Relaxed structures from a DFT study of these cases:
- MoO2Cl2 adsorbed on a full inhibitor layer of trimethoxy(propyl)silane (bound by Si(nPr)(OMe)3 + H* → SiC5H13O2* + CH4O; 2.3 per nm²) on hydroxylated monoclinic ZrO2(-111), with 4.5 bridging OH per nm²
- the reaction O-[C5H13O2Si]* + MoO2Cl2 → O-MoOCl2(O[C5H13O2Si])* at a full inhibitor layer of trimethoxy(propyl)silane (bound by Si(nPr)(OMe)3 + H* → SiC5H13O2* + CH4O; 2.3 per nm²) on hydroxylated monoclinic ZrO2(-111), with 4.5 bridging OH per nm²
- the reaction O-H* + MoO2Cl2 → O-MoO2Cl* + HCl at a full inhibitor layer of trimethoxy(propyl)silane (bound by Si(nPr)(OMe)3 + H* → SiC5H13O2* + CH4O; 2.3 per nm²) on hydroxylated monoclinic ZrO2(-111), with 4.5 bridging OH per nm²
- MoO2Cl2 adsorbed on a full inhibitor layer of trimethoxy(propyl)silane (bound by Si(nPr)(OMe)3 + H* → SiC5H13O2* + CH4O; 2.3 per nm²), less one molecule per cell, on hydroxylated monoclinic ZrO2(-111), with 4.5 bridging OH per nm²
- the reaction O-H* + MoO2Cl2 → O-MoO2Cl* + HCl at a full inhibitor layer of trimethoxy(propyl)silane (bound by Si(nPr)(OMe)3 + H* → SiC5H13O2* + CH4O; 2.3 per nm²), less one molecule per cell, on hydroxylated monoclinic ZrO2(-111), with 4.5 bridging OH per nm²
- the reaction O-[C5H13O2Si]* + MoO2Cl2 → O-MoO2Cl* + [C5H13O2Si]Cl* at a full inhibitor layer of trimethoxy(propyl)silane (bound by Si(nPr)(OMe)3 + H* → SiC5H13O2* + CH4O; 2.3 per nm²), less one molecule per cell, on hydroxylated monoclinic ZrO2(-111), with 4.5 bridging OH per nm²

They can include metastable forms and reference structures, such as a clean host or a free molecule. Learned potentials proposed many of the starting structures, and made any amorphous part.

A slab (C15Cl2H48MoO86Si3Zr36), relaxed in r2SCAN+rVV10 with the first 45 atoms held:
191
Lattice="11.9703 0 0 -4.9808 11.1149 0 0 0 30" pbc="T T F"
H 0.136 2.003 6.001
H 6.455 5.707 6.001
H 0.808 9.414 6
H 7.439 2.711 6.131
H 1.79 6.416 6.131
H -3.862 10.115 6.135
O -0.314 2.757 6.399
O 6.005 6.461 6.4
O 0.357 10.167 6.4
O 7.946 3.331 6.665
O 2.297 7.037 6.664
O -3.355 10.739 6.665
O 10.665 0.424 7.316
O 5.014 4.129 7.315
O -0.636 7.834 7.316
O 4.149 0.677 7.63
O 8.146 0.699 7.563
Zr 9.684 2.355 7.648
O -1.501 4.382 7.631
O 2.496 4.404 7.561
Zr 4.033 6.059 7.648
O -3.155 8.109 7.562
O 4.819 8.087 7.63
Zr -1.617 9.764 7.648
Zr 3.741 2.632 8.046
Zr -1.91 6.337 8.046
Zr 4.411 10.042 8.046
Zr 6.226 0.108 8.101
Zr 0.575 3.813 8.1
Zr 6.894 7.518 8.101
O 1.751 2.014 8.175
O 8.07 5.719 8.178
O 2.42 9.424 8.178
Zr 0.501 0.4 8.405
Zr 6.821 4.106 8.405
Zr 1.17 7.811 8.405
O 5.89 2.14 8.743
O 0.24 5.845 8.743
O 6.559 9.55 8.743
O -0.659 2.231 9.026
O 5.661 5.936 9.027
O 0.01 9.641 9.027
O 8.57 3.07 9.241
O 2.919 6.775 9.241
O -2.731 10.48 9.241
O 3.789 2.987 9.989
O -1.862 6.692 9.989
O 4.458 10.398 9.99
O 6.673 0.174 10.318
O 1.022 3.879 10.316
O 7.342 7.585 10.317
O 0.251 0.317 10.539
O 6.57 4.021 10.539
O 0.92 7.727 10.539
Zr 5.547 2.035 10.863
Zr -0.104 5.74 10.862
Zr 6.215 9.446 10.863
O 4.252 0.467 11.105
O -1.399 4.172 11.104
O 4.922 7.877 11.105
Zr -0.266 2.323 11.155
Zr 6.054 6.028 11.155
Zr 0.405 9.733 11.154
Zr 8.618 3.538 11.268
Zr 2.968 7.243 11.269
Zr -2.682 10.948 11.268
O 9.731 1.736 11.382
O 4.08 5.44 11.381
O -1.57 9.146 11.381
Zr 8.447 0.152 11.583
Zr 2.796 3.857 11.581
Zr -2.855 7.562 11.58
O 1.797 1.855 11.907
O 8.116 5.559 11.906
O 2.468 9.264 11.908
O 7.291 1.979 12.08
O 1.641 5.685 12.077
O -4.01 9.39 12.079
O 4.591 2.997 12.448
O -1.061 6.702 12.446
O 5.259 10.406 12.449
O -0.272 2.662 13.191
O 6.046 6.364 13.193
O 0.4 10.071 13.189
O 8.909 3.59 13.484
O 3.26 7.293 13.485
O -2.393 11 13.482
O 8.133 0.051 13.68
O 2.482 3.758 13.676
O -3.171 7.46 13.675
Zr 1.484 1.744 14.052
Zr 7.805 5.448 14.052
Zr 2.156 9.152 14.052
Zr 7.651 2.026 14.318
Zr 1.998 5.73 14.314
Zr -3.653 9.434 14.313
O 0.26 0.156 14.538
O 5.675 1.481 14.495
Zr 4.537 3.275 14.468
O 6.581 3.861 14.541
O 0.023 5.186 14.491
Zr -1.115 6.978 14.465
O 0.929 7.567 14.537
O 6.343 8.89 14.495
Zr 5.204 10.683 14.472
Zr -1.277 3.615 14.729
Zr 5.044 7.318 14.733
Zr -0.607 11.026 14.722
O 9.744 1.655 15.013
O 4.091 5.356 15.02
O -1.559 9.06 15.005
O 3.276 1.735 15.097
O -2.375 5.439 15.102
O 3.944 9.14 15.107
O 0.522 2.761 15.688
O 6.846 6.466 15.689
O 1.192 10.171 15.687
H 1.072 3.461 16.093
H 7.399 7.17 16.084
H 1.744 10.874 16.084
O 7.715 1.401 16.305
O 2.059 5.11 16.301
O -3.583 8.797 16.299
O 10.229 0.109 16.741
O 4.577 3.817 16.746
O -1.063 7.525 16.744
O 9.877 3.19 16.772
O 4.239 6.884 16.78
Si -2.042 8.956 16.838
O -1.425 10.597 16.751
Si 9.256 1.546 16.852
Si 3.601 5.249 16.85
H 6.151 2.622 17.313
H 0.57 6.405 17.293
H 6.865 10.073 17.285
H 3.983 1.376 17.397
H -1.665 5.079 17.445
H 4.726 8.753 17.466
H 0.043 0.692 17.632
C 0.021 7.276 17.648
C 6.339 10.96 17.635
C 5.588 3.47 17.701
H 0.697 8.137 17.66
C 3.553 0.461 17.798
C 9.778 4.192 17.793
H 6.273 4.314 17.833
C 4.189 7.873 17.816
H 8.731 4.458 17.955
H 3.153 8.16 18.01
H 2.528 0.672 18.111
H 6.532 0.304 18.2
H 0.743 4.257 18.195
H 7.163 7.785 18.223
H 4.142 0.115 18.644
H 2.902 3.049 18.632
H 5.973 10.795 18.649
C 9.021 1.494 18.741
H 5.14 3.206 18.661
H 10.225 3.837 18.72
C 3.326 5.189 18.735
H -2.566 6.764 18.719
H -0.356 7.087 18.655
H 4.652 7.497 18.726
C -2.292 8.924 18.729
H 3.805 10.445 18.74
H 8.38 2.332 19.041
H 2.724 6.056 19.033
H -2.946 9.765 18.987
C 6.879 0.174 19.225
H 9.981 1.678 19.238
C 2.609 3.916 19.234
C 1.09 4.036 19.204
C 7.524 7.645 19.243
H -1.343 9.125 19.242
C 8.402 0.195 19.29
H 4.278 5.309 19.265
C -2.923 7.633 19.282
H 0.607 3.11 19.53
H 7.107 6.71 19.628
H 1.495 10.345 19.605
H 6.449 0.982 19.825
H 7.126 8.464 19.85
H 0.749 4.844 19.859
O 0.996 0.689 20.211
H 8.71 0.051 20.332
H 2.928 3.692 20.259
H -2.6 7.473 20.317
O 3.579 0.854 20.985
Mo 2.017 0.6 21.54
Cl -3.128 9.682 22.485
Cl 1.471 2.227 22.992

A slab (C15Cl2H48MoO86Si3Zr36), relaxed in r2SCAN+rVV10 with the first 45 atoms held:
191
Lattice="11.9703 0 0 -4.9808 11.1149 0 0 0 30" pbc="T T F"
H 0.136 2.003 6.001
H 6.455 5.707 6.001
H 0.808 9.414 6
H 7.439 2.711 6.131
H 1.79 6.416 6.131
H -3.862 10.115 6.135
O -0.314 2.757 6.399
O 6.005 6.461 6.4
O 0.357 10.167 6.4
O 7.946 3.331 6.665
O 2.297 7.037 6.664
O -3.355 10.739 6.665
O 10.665 0.424 7.316
O 5.014 4.129 7.315
O -0.636 7.834 7.316
O 4.149 0.677 7.63
O 8.146 0.699 7.563
Zr 9.684 2.355 7.648
O -1.501 4.382 7.631
O 2.496 4.404 7.561
Zr 4.033 6.059 7.648
O -3.155 8.109 7.562
O 4.819 8.087 7.63
Zr -1.617 9.764 7.648
Zr 3.741 2.632 8.046
Zr -1.91 6.337 8.046
Zr 4.411 10.042 8.046
Zr 6.226 0.108 8.101
Zr 0.575 3.813 8.1
Zr 6.894 7.518 8.101
O 1.751 2.014 8.175
O 8.07 5.719 8.178
O 2.42 9.424 8.178
Zr 0.501 0.4 8.405
Zr 6.821 4.106 8.405
Zr 1.17 7.811 8.405
O 5.89 2.14 8.743
O 0.24 5.845 8.743
O 6.559 9.55 8.743
O -0.659 2.231 9.026
O 5.661 5.936 9.027
O 0.01 9.641 9.027
O 8.57 3.07 9.241
O 2.919 6.775 9.241
O -2.731 10.48 9.241
O 3.789 2.987 9.989
O -1.861 6.693 9.989
O 4.458 10.398 9.99
O 6.672 0.175 10.318
O 1.022 3.88 10.317
O 7.341 7.585 10.317
O 0.251 0.317 10.539
O 6.57 4.021 10.539
O 0.92 7.727 10.539
Zr 5.546 2.035 10.863
Zr -0.104 5.74 10.862
Zr 6.214 9.445 10.863
O 4.252 0.467 11.104
O -1.399 4.172 11.104
O 4.922 7.876 11.105
Zr -0.266 2.323 11.155
Zr 6.054 6.028 11.155
Zr 0.404 9.732 11.154
Zr 8.618 3.538 11.268
Zr 2.968 7.243 11.268
Zr -2.683 10.949 11.268
O 9.73 1.736 11.381
O 4.08 5.44 11.38
O -1.571 9.146 11.38
Zr 8.446 0.152 11.584
Zr 2.795 3.857 11.582
Zr -2.855 7.562 11.58
O 1.797 1.855 11.907
O 8.116 5.56 11.906
O 2.468 9.263 11.907
O 7.291 1.979 12.08
O 1.64 5.685 12.078
O -4.011 9.39 12.079
O 4.59 2.996 12.448
O -1.062 6.701 12.447
O 5.259 10.405 12.449
O -0.272 2.663 13.191
O 6.046 6.365 13.193
O 0.4 10.072 13.189
O 8.909 3.592 13.484
O 3.26 7.293 13.485
O -2.393 11.001 13.482
O 8.132 0.05 13.679
O 2.481 3.758 13.677
O -3.172 7.46 13.675
Zr 1.484 1.744 14.052
Zr 7.805 5.449 14.052
Zr 2.156 9.152 14.053
Zr 7.65 2.026 14.316
Zr 1.998 5.729 14.314
Zr -3.653 9.434 14.312
O 0.259 0.156 14.537
O 5.675 1.481 14.494
Zr 4.536 3.275 14.468
O 6.581 3.861 14.54
O 0.023 5.186 14.491
Zr -1.116 6.979 14.465
O 0.929 7.567 14.536
O 6.342 8.89 14.495
Zr 5.203 10.684 14.471
Zr -1.278 3.615 14.729
Zr 5.044 7.317 14.733
Zr -0.607 11.025 14.722
O 9.742 1.655 15.011
O 4.09 5.356 15.019
O -1.561 9.06 15.003
O 3.275 1.735 15.099
O -2.376 5.44 15.104
O 3.943 9.14 15.108
O 0.522 2.76 15.688
O 6.844 6.465 15.69
O 1.191 10.17 15.688
H 1.07 3.462 16.093
H 7.397 7.169 16.086
H 1.742 10.873 16.085
O 7.714 1.402 16.304
O 2.058 5.112 16.302
O -3.585 8.8 16.299
O 10.23 0.113 16.74
O 4.577 3.819 16.746
O -1.063 7.531 16.745
O 9.877 3.187 16.773
O 4.238 6.883 16.782
Si -2.045 8.958 16.84
O -1.425 10.595 16.755
Si 9.254 1.546 16.852
Si 3.599 5.25 16.852
H 6.158 2.632 17.308
H 0.573 6.414 17.291
H 6.875 10.087 17.277
H 3.979 1.373 17.406
H -1.659 5.072 17.452
H 4.722 8.751 17.47
C 6.331 10.957 17.643
H 0.022 0.698 17.672
C 5.586 3.472 17.702
C 0.007 7.267 17.661
H 0.672 8.135 17.713
C 3.532 0.463 17.799
C 9.779 4.187 17.797
H 6.264 4.319 17.847
C 4.177 7.874 17.815
H 8.733 4.456 17.956
H 3.139 8.165 17.994
H 2.501 0.682 18.083
H 6.499 0.355 18.206
H 0.737 4.27 18.204
H 7.135 7.828 18.224
H 2.892 3.049 18.615
H 5.953 10.76 18.647
H 4.096 0.115 18.66
C 9.012 1.487 18.74
H 5.136 3.194 18.658
H 10.222 3.828 18.724
C 3.325 5.185 18.736
H -2.606 6.764 18.682
H -0.386 7.044 18.656
H 4.626 7.498 18.732
C -2.304 8.919 18.73
H 3.76 10.444 18.692
H 8.376 2.327 19.045
H 2.724 6.051 19.038
H -2.955 9.762 18.99
C 6.855 0.192 19.223
H 9.972 1.658 19.243
C 2.607 3.911 19.228
C 1.088 4.037 19.209
C 7.5 7.657 19.237
C 8.379 0.185 19.269
H 4.277 5.303 19.266
C -2.946 7.625 19.265
H -1.357 9.11 19.25
H 0.605 3.11 19.529
H 7.074 6.717 19.6
H 1.46 10.361 19.583
H 6.447 0.991 19.849
H 0.756 4.84 19.874
H 7.116 8.465 19.868
O 1.033 0.706 20.228
H 2.933 3.675 20.249
H 8.698 0.01 20.303
H -2.617 7.441 20.294
O 3.613 0.803 21.026
Mo 2.041 0.568 21.562
Cl -3.152 9.635 22.465
Cl 1.514 2.173 23.044

A slab (C15Cl2H48MoO86Si3Zr36), relaxed in r2SCAN+rVV10 with the first 45 atoms held:
191
Lattice="11.9703 0 0 -4.9808 11.1149 0 0 0 30" pbc="T T F"
H 0.136 2.003 6.001
H 6.455 5.707 6.001
H 0.808 9.414 6
H 7.439 2.711 6.131
H 1.79 6.416 6.131
H -3.862 10.115 6.135
O -0.314 2.757 6.399
O 6.005 6.461 6.4
O 0.357 10.167 6.4
O 7.946 3.331 6.665
O 2.297 7.037 6.664
O -3.355 10.739 6.665
O 10.665 0.424 7.316
O 5.014 4.129 7.315
O -0.636 7.834 7.316
O 4.149 0.677 7.63
O 8.146 0.699 7.563
Zr 9.684 2.355 7.648
O -1.501 4.382 7.631
O 2.496 4.404 7.561
Zr 4.033 6.059 7.648
O -3.155 8.109 7.562
O 4.819 8.087 7.63
Zr -1.617 9.764 7.648
Zr 3.741 2.632 8.046
Zr -1.91 6.337 8.046
Zr 4.411 10.042 8.046
Zr 6.226 0.108 8.101
Zr 0.575 3.813 8.1
Zr 6.894 7.518 8.101
O 1.751 2.014 8.175
O 8.07 5.719 8.178
O 2.42 9.424 8.178
Zr 0.501 0.4 8.405
Zr 6.821 4.106 8.405
Zr 1.17 7.811 8.405
O 5.89 2.14 8.743
O 0.24 5.845 8.743
O 6.559 9.55 8.743
O -0.659 2.231 9.026
O 5.661 5.936 9.027
O 0.01 9.641 9.027
O 8.57 3.07 9.241
O 2.919 6.775 9.241
O -2.731 10.48 9.241
O 3.79 2.987 9.99
O -1.861 6.692 9.989
O 4.458 10.398 9.991
O 6.672 0.175 10.319
O 1.022 3.88 10.318
O 7.341 7.585 10.318
O 0.25 0.317 10.54
O 6.57 4.021 10.541
O 0.921 7.728 10.541
Zr 5.548 2.035 10.863
Zr -0.104 5.74 10.861
Zr 6.215 9.446 10.863
O 4.253 0.467 11.106
O -1.398 4.172 11.107
O 4.923 7.877 11.107
Zr -0.265 2.323 11.156
Zr 6.055 6.028 11.156
Zr 0.405 9.733 11.157
Zr 8.618 3.538 11.269
Zr 2.969 7.245 11.268
Zr -2.681 10.95 11.267
O 9.731 1.736 11.383
O 4.081 5.441 11.383
O -1.57 9.147 11.384
Zr 8.447 0.152 11.585
Zr 2.797 3.856 11.581
Zr -2.855 7.562 11.58
O 1.798 1.856 11.908
O 8.117 5.56 11.908
O 2.468 9.266 11.911
O 7.292 1.979 12.079
O 1.643 5.686 12.074
O -4.008 9.391 12.075
O 4.589 2.995 12.45
O -1.062 6.703 12.445
O 5.257 10.407 12.451
O -0.271 2.658 13.194
O 6.047 6.363 13.196
O 0.401 10.072 13.196
O 8.908 3.592 13.487
O 3.262 7.299 13.487
O -2.39 11.004 13.485
O 8.132 0.049 13.685
O 2.481 3.754 13.678
O -3.171 7.458 13.676
Zr 1.488 1.745 14.057
Zr 7.808 5.45 14.057
Zr 2.16 9.156 14.06
Zr 7.646 2.029 14.318
Zr 1.995 5.736 14.304
Zr -3.655 9.438 14.306
O 0.258 0.158 14.537
O 5.672 1.481 14.489
Zr 4.534 3.271 14.47
O 6.577 3.864 14.545
O 0.021 5.187 14.475
Zr -1.117 6.977 14.465
O 0.926 7.571 14.536
O 6.34 8.89 14.481
Zr 5.204 10.681 14.474
Zr -1.273 3.616 14.728
Zr 5.048 7.317 14.733
Zr -0.605 11.023 14.73
O 9.737 1.654 15.015
O 4.083 5.355 15.016
O -1.567 9.061 15.007
O 3.277 1.73 15.116
O -2.373 5.437 15.113
O 3.947 9.138 15.123
O 0.53 2.773 15.688
O 6.853 6.477 15.691
O 1.197 10.179 15.696
H 1.077 3.479 16.088
H 7.402 7.185 16.087
H 1.744 10.882 16.102
O 7.71 1.427 16.306
O 2.048 5.135 16.288
O -3.596 8.818 16.288
O 10.243 0.124 16.749
O -1.068 7.524 16.746
Si 9.26 1.551 16.844
O 9.922 3.172 16.78
O 4.564 3.82 16.758
Si 3.592 5.252 16.84
O 4.283 6.858 16.789
Si -2.053 8.948 16.837
O -1.391 10.568 16.776
H 0.518 6.358 17.339
H 6.865 10.085 17.322
H 6.146 2.649 17.357
H 4.173 1.287 17.469
H -1.465 5.009 17.47
H 4.971 8.653 17.489
C 5.579 3.508 17.72
C -0.015 7.247 17.677
H 0.69 8.086 17.7
C 6.292 10.932 17.699
H -0.024 0.673 17.809
H 6.264 4.355 17.825
C 3.76 0.361 17.867
C 10.007 4.118 17.85
C 4.433 7.785 17.867
H 9.007 4.403 18.183
H 3.455 8.115 18.222
H 2.797 0.585 18.33
H 1.468 3.979 18.422
H 7.895 7.546 18.459
H 7.157 0.289 18.625
H -0.538 11.053 18.605
C 8.941 1.487 18.717
H 5.13 3.276 18.689
H -1.396 3.701 18.684
C 3.212 5.211 18.706
H -0.422 7.081 18.678
H 4.995 7.332 18.685
C -2.41 8.886 18.706
H 3.636 10.456 18.731
H 5.861 10.684 18.672
H 2.87 3.08 18.945
H 2.652 6.127 18.937
H -2.591 6.734 18.886
H -3.039 9.754 18.943
H 8.361 2.374 19.004
C 8.135 0.247 19.118
C 2.328 4.022 19.098
C -3.189 7.627 19.099
H 9.86 1.535 19.315
H -1.522 8.984 19.344
H 4.096 5.242 19.355
C 1.828 4.102 20.535
C 7.949 0.115 20.625
O 1.284 0.586 20.583
C 8.353 7.612 20.562
H 1.26 5.022 20.696
H 1.161 3.268 20.778
H 7.777 6.715 20.806
H 7.732 8.483 20.79
H 2.35 10.367 20.889
H 7.47 1.007 21.037
H 8.913 0.002 21.128
Cl 4.34 1.538 21.145
H 2.657 4.107 21.248
H -2.752 7.65 21.227
Mo 2.39 0.655 21.845
O -2.311 10.191 22.325
Cl 1.514 1.777 23.584

A slab (C15H48O84Si3Zr36), relaxed in r2SCAN+rVV10 with the first 45 atoms held:
186
Lattice="11.9703 0 0 -4.9808 11.1149 0 0 0 30" pbc="T T F"
H 0.136 2.003 6.001
H 6.455 5.707 6.001
H 0.808 9.414 6
H 7.439 2.711 6.131
H 1.79 6.416 6.131
H -3.862 10.115 6.135
O -0.314 2.757 6.399
O 6.005 6.461 6.4
O 0.357 10.167 6.4
O 7.946 3.331 6.665
O 2.297 7.037 6.664
O -3.355 10.739 6.665
O 10.665 0.424 7.316
O 5.014 4.129 7.315
O -0.636 7.834 7.316
O 4.149 0.677 7.63
O 8.146 0.699 7.563
Zr 9.684 2.355 7.648
O -1.501 4.382 7.631
O 2.496 4.404 7.561
Zr 4.033 6.059 7.648
O -3.155 8.109 7.562
O 4.819 8.087 7.63
Zr -1.617 9.764 7.648
Zr 3.741 2.632 8.046
Zr -1.91 6.337 8.046
Zr 4.411 10.042 8.046
Zr 6.226 0.108 8.101
Zr 0.575 3.813 8.1
Zr 6.894 7.518 8.101
O 1.751 2.014 8.175
O 8.07 5.719 8.178
O 2.42 9.424 8.178
Zr 0.501 0.4 8.405
Zr 6.821 4.106 8.405
Zr 1.17 7.811 8.405
O 5.89 2.14 8.743
O 0.24 5.845 8.743
O 6.559 9.55 8.743
O -0.659 2.231 9.026
O 5.661 5.936 9.027
O 0.01 9.641 9.027
O 8.57 3.07 9.241
O 2.919 6.775 9.241
O -2.731 10.48 9.241
O 3.789 2.987 9.989
O -1.861 6.693 9.989
O 4.458 10.398 9.99
O 6.673 0.175 10.318
O 1.022 3.879 10.317
O 7.342 7.585 10.317
O 0.25 0.317 10.539
O 6.57 4.021 10.539
O 0.92 7.727 10.539
Zr 5.546 2.035 10.863
Zr -0.104 5.74 10.862
Zr 6.215 9.445 10.863
O 4.252 0.467 11.104
O -1.398 4.172 11.104
O 4.921 7.877 11.104
Zr -0.265 2.323 11.154
Zr 6.054 6.028 11.154
Zr 0.404 9.733 11.155
Zr 8.618 3.538 11.268
Zr 2.968 7.243 11.268
Zr -2.682 10.948 11.268
O 9.731 1.736 11.38
O 4.08 5.44 11.38
O -1.57 9.146 11.381
Zr 8.447 0.152 11.582
Zr 2.796 3.857 11.581
Zr -2.854 7.562 11.581
O 1.797 1.854 11.907
O 8.117 5.559 11.906
O 2.467 9.265 11.908
O 7.291 1.979 12.079
O 1.641 5.684 12.078
O -4.01 9.39 12.079
O 4.59 2.995 12.448
O -1.061 6.701 12.447
O 5.259 10.406 12.449
O -0.271 2.661 13.192
O 6.048 6.367 13.191
O 0.399 10.073 13.192
O 8.91 3.589 13.483
O 3.259 7.295 13.485
O -2.392 11.001 13.484
O 8.132 0.051 13.679
O 2.481 3.755 13.677
O -3.17 7.461 13.676
Zr 1.486 1.743 14.052
Zr 7.805 5.448 14.051
Zr 2.155 9.153 14.053
Zr 7.649 2.024 14.314
Zr 1.998 5.729 14.313
Zr -3.651 9.434 14.313
O 0.26 0.156 14.539
O 5.674 1.48 14.494
Zr 4.536 3.274 14.468
O 6.581 3.861 14.536
O 0.023 5.185 14.491
Zr -1.116 6.979 14.467
O 0.929 7.567 14.537
O 6.343 8.89 14.493
Zr 5.204 10.683 14.47
Zr -1.277 3.615 14.729
Zr 5.044 7.319 14.73
Zr -0.608 11.023 14.73
O 9.742 1.653 15.014
O 4.091 5.357 15.013
O -1.56 9.063 15.011
O 3.275 1.733 15.105
O -2.376 5.438 15.102
O 3.944 9.142 15.107
O 0.522 2.76 15.689
O 6.845 6.466 15.686
O 1.192 10.17 15.69
H 1.073 3.462 16.09
H 7.398 7.17 16.081
H 1.744 10.875 16.084
O 7.713 1.397 16.302
O 2.062 5.105 16.298
O -3.589 8.8 16.3
O 10.234 0.115 16.747
O 4.587 3.822 16.739
O -1.067 7.522 16.743
O 9.879 3.187 16.773
Si 3.603 5.25 16.847
O 4.237 6.886 16.776
O -1.425 10.588 16.776
Si 9.253 1.547 16.851
Si -2.051 8.949 16.851
H 6.173 2.639 17.297
H 0.555 6.381 17.284
H 6.858 10.069 17.298
H 3.942 1.371 17.436
H -1.658 5.073 17.447
H 4.717 8.754 17.467
H 0.043 0.685 17.65
C 6.334 10.957 17.648
C 5.611 3.489 17.684
C 0.008 7.249 17.65
H 0.689 8.105 17.683
C 3.494 0.456 17.818
C 9.784 4.188 17.796
H 6.293 4.336 17.802
C 4.178 7.873 17.813
H 8.738 4.457 17.959
H 3.14 8.159 17.998
H 2.453 0.666 18.074
H 6.504 0.318 18.186
H 0.759 4.169 18.205
H 7.148 7.744 18.186
H 2.962 3.039 18.582
H 4.035 0.115 18.699
C 9 1.496 18.738
H 5.175 3.232 18.652
H 10.231 3.832 18.722
C 3.331 5.18 18.728
H -2.578 6.732 18.693
H -0.376 7.046 18.651
H 4.634 7.496 18.726
C -2.307 8.89 18.737
H 3.775 10.448 18.719
H 5.958 10.788 18.659
H 8.353 2.333 19.029
H 2.705 6.028 19.031
H -2.944 9.731 19.035
C 6.852 0.178 19.21
H 9.951 1.682 19.249
C 1.132 3.948 19.205
C 2.655 3.88 19.211
C 7.502 7.595 19.207
C 8.375 0.194 19.276
H 4.279 5.323 19.26
C -2.945 7.591 19.263
H -1.354 9.062 19.251
H 0.692 3.002 19.532
H 7.089 6.652 19.576
H 1.468 10.347 19.582
H 6.428 0.984 19.817
H 7.092 8.402 19.821
H 0.773 4.735 19.876
H 2.991 3.638 20.226
H 8.68 0.04 20.317
H -2.636 7.419 20.3
